Relaxed crystal structures

Cs2Pt (Pnma), relaxed in PBE:
{"group": "Pnma", "cell": {"a": 8.853, "b": 5.446, "c": 10.462}, "sites": [["Cs", "4c", 0.0218, 0.25, 0.1682], ["Cs", "4c", 0.146, 0.25, 0.5752], ["Pt", "4c", 0.2497, 0.25, 0.8921]]}

CsRbPt (Pnma), relaxed in PBE:
{"group": "Pnma", "cell": {"a": 8.781, "b": 5.343, "c": 10.24}, "sites": [["Cs", "4c", 0.0237, 0.25, 0.1706], ["Rb", "4c", 0.1448, 0.25, 0.574], ["Pt", "4c", 0.2556, 0.25, 0.8902]]}

CsKPt (Pnma), relaxed in PBE:
{"group": "Pnma", "cell": {"a": 8.72, "b": 5.223, "c": 9.903}, "sites": [["Cs", "4c", 0.025, 0.25, 0.174], ["K", "4c", 0.1439, 0.25, 0.5722], ["Pt", "4c", 0.2663, 0.25, 0.888]]}

BaAu2 (Pnma), relaxed in PBE:
{"group": "Pnma", "cell": {"a": 9.061, "b": 4.749, "c": 8.805}, "sites": [["Au", "4c", 0.0057, 0.25, 0.2507], ["Au", "4c", 0.0742, 0.25, 0.5748], ["Ba", "4c", 0.2063, 0.25, 0.9271]]}
